Relaxed surfaces of CaPdAl (Pbcm)

Miller indices refer to the conventional cell with roughly a = 5.7 Å, b = 7.9 Å, c = 5.6 Å. A slab's termination, or an adsorbate's site, needn't be the most stable one. Unless it was free, the lattice is the bulk crystal's, which may come from another functional.

A (100) slab with O added as an adsorbate (Al8Ca8OPd8), relaxed in RPBE with the first 14 atoms held:
25
Lattice="5.6851 0 0 0 7.9254 0 0 0 25.0949" pbc="T T F"
Ca 4.264 4.603 6.307
Ca 1.421 7.285 6.307
Pd 1.421 4.176 7.544
Pd 4.264 7.712 7.544
Al 0 1.981 7.812
Al 2.843 1.981 7.812
Al 0 5.944 8.931
Al 2.843 5.944 8.931
Pd 1.421 0.185 9.15
Pd 4.264 3.778 9.15
Ca 4.264 0.758 10.481
Ca 1.421 3.205 10.481
Ca 4.264 4.721 12.114
Ca 1.421 7.167 12.114
Pd 1.421 4.112 13.323
Al 0.003 1.964 13.584
Al 2.839 1.964 13.584
Pd 4.264 7.666 13.658
Al 0.039 5.833 14.857
Al 2.804 5.833 14.857
Pd 1.421 0.357 14.962
Pd 4.264 3.679 14.95
O 1.421 5.666 16.101
Ca 4.264 0.844 16.3
Ca 1.421 3.436 16.347

A (100) slab with O added as an adsorbate (Al8Ca8OPd8), relaxed in RPBE with the first 14 atoms held:
25
Lattice="5.6851 0 0 0 7.9254 0 0 0 25.0949" pbc="T T F"
Ca 4.264 4.603 6.307
Ca 1.421 7.285 6.307
Pd 1.421 4.176 7.544
Pd 4.264 7.712 7.544
Al 0 1.981 7.812
Al 2.843 1.981 7.812
Al 0 5.944 8.931
Al 2.843 5.944 8.931
Pd 1.421 0.185 9.15
Pd 4.264 3.778 9.15
Ca 4.264 0.758 10.481
Ca 1.421 3.205 10.481
Ca 4.264 4.721 12.114
Ca 1.421 7.167 12.114
Pd 1.42 4.131 13.532
Pd 4.256 7.792 13.481
Al 2.834 1.999 13.615
Al 0.005 2.004 13.701
Al 2.855 5.942 14.744
Al 5.666 5.93 14.774
Pd 1.39 0.16 14.932
Pd 4.3 3.779 15.037
Ca 4.159 0.668 16.47
Ca 1.642 3.284 16.563
O 3.489 2.515 17.136
